Relaxed structures from a DFT study of these cases, among others:
- the reaction InI* + F* + HI(g) → InI2* + HF(g) at a top In atom (originally bonded to 6 F) on InF3(01-12)
- the reaction InI2* + F* → In vacancy + InFI2(g) at a top In atom (originally bonded to 6 F) on InF3(01-12)
- the reaction In* + 3 F* → In vacancy + InF3(g) at a top In atom (originally bonded to 6 F) on InF3(01-12)
- the reaction In* + 3 F* + 2 HI(g) → In vacancy + InFI2(g) + 2 HF(g) at a top In atom (originally bonded to 6 F) on InF3(01-12)
- the vacancy left by removing a top In atom (originally bonded to 6 F) and 3 F on InF3(01-12)
- the etch reaction InF3(s) + 2 HI(g) → InFI2(g) + 2 HF(g) of bulk InF3 (R-3c)
- gaseous InFI2
- the reaction InI* + F* + SiI4(g) → InI2* + SiFI3(g) at a top In atom (originally bonded to 6 F) on InF3(01-12)

They can include metastable forms and reference structures, such as a clean host or a free molecule. Learned potentials proposed many of the starting structures, and made any amorphous part.

A slab (F70I2In24), relaxed in r2SCAN+rVV10 with the first 24 atoms held:
96
Lattice="11.4597 0 0 5.7299 10.2496 0 0 0 30" pbc="T T F"
F 4.925 1.24 6.003
F 10.655 1.24 6.003
F 7.801 6.435 6
F 13.531 6.436 6
F 10.554 8.828 6.565
F 16.284 8.828 6.565
F 7.689 9.105 6.56
F 13.419 9.105 6.56
F 5.389 3.709 6.727
F 11.118 3.709 6.727
F 2.524 3.971 6.723
F 8.254 3.971 6.723
In 0.406 0.037 7.272
In 6.136 0.037 7.272
F 1.966 1.437 7.312
F 7.696 1.437 7.312
In 3.796 2.465 7.317
In 9.526 2.465 7.317
In 6.662 5.218 7.319
In 12.392 5.218 7.319
F 4.825 6.239 7.313
F 10.555 6.239 7.314
In 9 7.645 7.278
In 14.73 7.645 7.277
F 4.714 0.982 8.479
F 10.466 1.002 8.484
F 7.557 6.72 8.463
F 13.287 6.717 8.461
F 9.624 8.377 9.124
F 15.352 8.381 9.122
F 12.498 9.563 9.112
F 3.715 3.346 9.193
F 9.455 3.323 9.212
F 6.612 4.303 9.183
F 12.353 4.283 9.176
F 6.771 9.63 9.159
F 5.84 6.776 10.512
F 11.576 6.752 10.498
F 2.999 0.873 10.64
F 8.755 0.863 10.631
F 5.969 1.767 10.649
F 8.786 5.919 10.615
F 14.528 5.907 10.591
F 11.686 1.75 10.787
In 4.106 2.563 11.086
In 9.821 2.565 11.136
In 6.936 5.113 11.084
In 12.684 5.095 11.072
In 9.807 7.648 11.078
In 15.515 7.653 11.081
In 12.666 10.237 11.076
In 6.951 10.233 11.177
F 13.654 8.463 11.483
F 5.098 4.3 11.584
F 10.841 4.303 11.59
F 7.978 8.486 11.566
F 16.609 9.335 11.589
F 10.866 9.355 11.579
F 2.33 3.449 11.686
F 8.046 3.466 11.666
F 7.107 0.687 13.024
F 4.325 1.783 13.006
F 7.2 5.914 12.989
F 13 5.87 12.983
F 4.373 6.851 12.984
F 10.174 6.882 12.981
F 9.953 1.899 13.13
F 1.374 0.591 13.209
F 6.397 3.465 13.72
F 14.938 9.269 13.693
F 12.04 3.399 13.779
F 9.188 9.211 13.944
F 12.089 8.61 14.618
F 3.482 4.048 14.693
F 6.201 8.674 14.689
In 4.916 2.53 14.849
In 13.051 4.919 14.823
In 13.443 10.164 14.848
In 7.182 5.025 14.866
In 4.332 7.742 14.855
In 10.223 7.656 14.898
In 10.525 2.634 15.003
F 9.099 4.131 14.961
In 7.719 10.113 15.075
F 8.408 6.611 15.348
F 11.406 6.084 15.413
F 3.21 1.537 15.509
F 8.739 1.569 15.521
F 5.588 6.234 15.519
F 14.231 6.487 15.477
F 6.028 0.932 15.571
F 6.098 3.726 16.164
F 11.974 3.78 16.216
F 14.644 8.989 16.154
I 11.542 0.797 16.897
I 9.407 8.96 17.242

A slab (F70I2In24), relaxed in r2SCAN+rVV10 with the first 24 atoms held:
96
Lattice="11.4597 0 0 5.7299 10.2496 0 0 0 30" pbc="T T F"
F 4.925 1.24 6.003
F 10.655 1.24 6.003
F 7.801 6.435 6
F 13.531 6.436 6
F 10.554 8.828 6.565
F 16.284 8.828 6.565
F 7.689 9.105 6.56
F 13.419 9.105 6.56
F 5.389 3.709 6.727
F 11.118 3.709 6.727
F 2.524 3.971 6.723
F 8.254 3.971 6.723
In 0.406 0.037 7.272
In 6.136 0.037 7.272
F 1.966 1.437 7.312
F 7.696 1.437 7.312
In 3.796 2.465 7.317
In 9.526 2.465 7.317
In 6.662 5.218 7.319
In 12.392 5.218 7.319
F 4.825 6.239 7.313
F 10.555 6.239 7.314
In 9 7.645 7.278
In 14.73 7.645 7.277
F 4.71 0.978 8.475
F 10.47 1.019 8.491
F 7.562 6.713 8.465
F 13.3 6.71 8.467
F 9.628 8.347 9.138
F 15.36 8.384 9.118
F 12.483 9.543 9.105
F 3.709 3.344 9.196
F 9.476 3.391 9.172
F 6.619 4.295 9.179
F 12.341 4.316 9.204
F 6.769 9.621 9.152
F 5.838 6.761 10.497
F 3.013 0.863 10.619
F 8.723 0.875 10.555
F 5.965 1.766 10.631
F 8.803 5.899 10.624
F 14.526 5.904 10.643
F 11.577 6.727 10.552
F 11.708 1.745 10.734
In 9.834 2.553 11.037
In 4.102 2.562 11.09
In 6.943 5.103 11.081
In 12.689 5.08 11.132
In 9.805 7.634 11.107
In 15.526 7.66 11.079
In 12.654 10.234 11.062
In 6.967 10.235 11.169
F 13.662 8.47 11.469
F 8.075 3.454 11.628
F 5.109 4.291 11.586
F 7.973 8.479 11.57
F 10.862 9.342 11.583
F 16.612 9.359 11.575
F 2.309 3.404 11.707
F 10.88 4.218 11.682
F 7.062 0.656 13.015
F 4.354 1.748 12.984
F 9.965 1.792 12.995
F 7.205 5.946 12.971
F 10.153 6.852 13.012
F 4.458 6.955 12.995
F 13.001 5.814 13.054
F 1.415 0.617 13.191
F 6.473 3.458 13.698
F 14.887 9.33 13.679
F 9.177 9.145 14.002
F 11.994 3.465 14.14
F 3.68 4.208 14.398
F 12.05 8.524 14.689
In 4.925 2.595 14.799
In 7.124 5.073 14.849
F 6.196 8.867 14.828
In 10.305 2.562 14.85
F 9.052 4.174 14.86
In 15.835 7.88 14.857
In 13.341 10.119 14.854
In 13.234 4.986 14.954
In 10.203 7.553 14.96
In 7.782 10.229 15.087
F 8.543 1.616 15.434
F 8.373 6.599 15.429
F 14.24 6.731 15.426
F 5.927 0.916 15.528
F 3.196 1.683 15.461
F 11.361 5.936 15.473
F 5.602 6.343 15.514
F 6.076 3.777 16.143
F 14.707 9.171 16.161
F 13.27 4.107 16.702
I 11.614 1.258 16.865
I 9.347 9.028 17.245

A slab (F70I2In24), relaxed in r2SCAN+rVV10 with the first 24 atoms held:
96
Lattice="11.4597 0 0 5.7299 10.2496 0 0 0 30" pbc="T T F"
F 4.925 1.24 6.003
F 10.655 1.24 6.003
F 7.801 6.435 6
F 13.531 6.436 6
F 10.554 8.828 6.565
F 16.284 8.828 6.565
F 7.689 9.105 6.56
F 13.419 9.105 6.56
F 5.389 3.709 6.727
F 11.118 3.709 6.727
F 2.524 3.971 6.723
F 8.254 3.971 6.723
In 0.406 0.037 7.272
In 6.136 0.037 7.272
F 1.966 1.437 7.312
F 7.696 1.437 7.312
In 3.796 2.465 7.317
In 9.526 2.465 7.317
In 6.662 5.218 7.319
In 12.392 5.218 7.319
F 4.825 6.239 7.313
F 10.555 6.239 7.314
In 9 7.645 7.278
In 14.73 7.645 7.277
F 4.719 0.979 8.478
F 10.474 1.013 8.488
F 7.562 6.713 8.467
F 13.288 6.718 8.461
F 9.613 8.388 9.124
F 15.344 8.384 9.122
F 12.481 9.558 9.118
F 3.711 3.309 9.211
F 9.468 3.362 9.189
F 6.623 4.282 9.166
F 12.327 4.311 9.192
F 6.774 9.621 9.155
F 5.824 6.78 10.481
F 11.566 6.758 10.523
F 8.723 0.882 10.556
F 8.798 5.929 10.615
F 14.5 5.911 10.618
F 3.009 0.858 10.678
F 5.942 1.764 10.7
F 11.685 1.747 10.767
In 6.934 5.121 11.048
In 4.088 2.564 11.141
In 9.813 2.562 11.086
In 12.661 5.097 11.105
In 9.801 7.668 11.08
In 15.507 7.651 11.083
In 12.664 10.24 11.081
In 6.942 10.23 11.169
F 5.088 4.317 11.541
F 13.65 8.469 11.489
F 8.045 3.475 11.631
F 10.829 4.278 11.639
F 7.978 8.495 11.599
F 16.594 9.34 11.58
F 10.863 9.37 11.601
F 2.291 3.427 11.656
F 7.192 5.982 12.921
F 7.163 0.683 13.026
F 9.926 1.809 13.039
F 12.934 5.85 13.032
F 4.364 6.867 12.99
F 10.156 6.988 13.014
F 4.272 1.799 13.101
F 1.362 0.518 13.209
F 6.387 3.509 13.644
F 14.919 9.228 13.725
F 12.146 3.302 13.771
F 9.189 9.357 14.133
F 3.518 4.189 14.314
F 9.095 4.092 14.694
F 12.073 8.679 14.735
In 7.234 5.055 14.769
In 10.511 2.587 14.868
In 4.947 2.683 14.864
In 13.037 4.846 14.86
In 10.23 7.712 14.946
In 15.72 7.677 14.895
In 13.477 10.203 14.878
F 6.117 8.662 14.969
In 7.552 10.151 15.154
F 8.458 6.595 15.289
F 11.456 6.141 15.416
F 5.564 6.162 15.431
F 6.072 1.024 15.519
F 8.867 1.529 15.612
F 14.219 6.386 15.602
F 11.549 0.964 15.659
F 6.286 3.775 16.136
F 11.663 3.762 16.172
F 14.633 8.972 16.183
I 2.922 2.215 16.682
I 9.066 8.774 17.325

A slab (F70I2In24), relaxed in r2SCAN+rVV10 with the first 24 atoms held:
96
Lattice="11.4597 0 0 5.7299 10.2496 0 0 0 30" pbc="T T F"
F 4.925 1.24 6.003
F 10.655 1.24 6.003
F 7.801 6.435 6
F 13.531 6.436 6
F 10.554 8.828 6.565
F 16.284 8.828 6.565
F 7.689 9.105 6.56
F 13.419 9.105 6.56
F 5.389 3.709 6.727
F 11.118 3.709 6.727
F 2.524 3.971 6.723
F 8.254 3.971 6.723
In 0.406 0.037 7.272
In 6.136 0.037 7.272
F 1.966 1.437 7.312
F 7.696 1.437 7.312
In 3.796 2.465 7.317
In 9.526 2.465 7.317
In 6.662 5.218 7.319
In 12.392 5.218 7.319
F 4.825 6.239 7.313
F 10.555 6.239 7.314
In 9 7.645 7.278
In 14.73 7.645 7.277
F 7.522 6.763 8.45
F 4.722 0.979 8.473
F 10.488 1.029 8.499
F 13.284 6.718 8.455
F 9.615 8.459 9.083
F 12.452 9.533 9.122
F 3.723 3.296 9.229
F 9.452 3.379 9.168
F 6.6 4.331 9.19
F 12.366 4.297 9.186
F 15.355 8.321 9.152
F 6.795 9.631 9.155
F 8.691 0.881 10.513
F 8.779 5.923 10.516
F 11.587 6.759 10.459
F 14.502 5.924 10.635
F 5.871 6.808 10.638
F 3.03 0.866 10.677
F 5.933 1.746 10.691
F 11.728 1.758 10.78
In 9.827 2.535 11.032
In 9.804 7.645 10.969
In 6.956 5.106 11.101
In 12.666 5.099 11.101
In 12.647 10.226 11.079
In 4.098 2.567 11.171
In 15.514 7.657 11.16
In 6.966 10.219 11.176
F 10.806 4.296 11.523
F 13.651 8.486 11.533
F 16.57 9.405 11.513
F 8.057 3.442 11.616
F 5.117 4.306 11.613
F 8.046 8.503 11.621
F 2.336 3.479 11.725
F 10.875 9.288 11.652
F 10.111 6.774 12.848
F 7.139 0.661 13.024
F 9.918 1.841 12.988
F 7.382 5.897 12.985
F 12.844 5.905 13.038
F 4.353 1.803 13.122
F 4.173 6.856 13.065
F 1.579 0.538 13.174
F 12.049 3.456 13.665
F 6.438 3.465 13.751
F 15.028 9.287 13.781
F 6.183 8.463 14.064
F 3.464 3.973 14.593
F 12.033 8.622 14.645
F 9.214 9.167 14.579
In 10.329 7.482 14.713
In 10.519 2.625 14.812
F 9.226 4.238 14.757
In 13.076 4.862 14.834
In 7.301 5.03 14.861
In 13.506 10.18 14.852
In 5.005 2.568 14.961
In 4.384 7.73 14.991
In 7.293 9.895 15.076
F 5.547 6.004 15.263
F 11.357 0.862 15.378
F 8.804 1.639 15.506
F 14.261 6.394 15.542
F 8.572 6.642 15.48
F 6.141 0.929 15.6
F 11.474 6.068 15.565
F 11.893 3.611 16.12
F 6.334 3.719 16.22
F 14.473 8.947 16.198
I 3.092 1.476 16.732
I 6.187 8.5 17.292
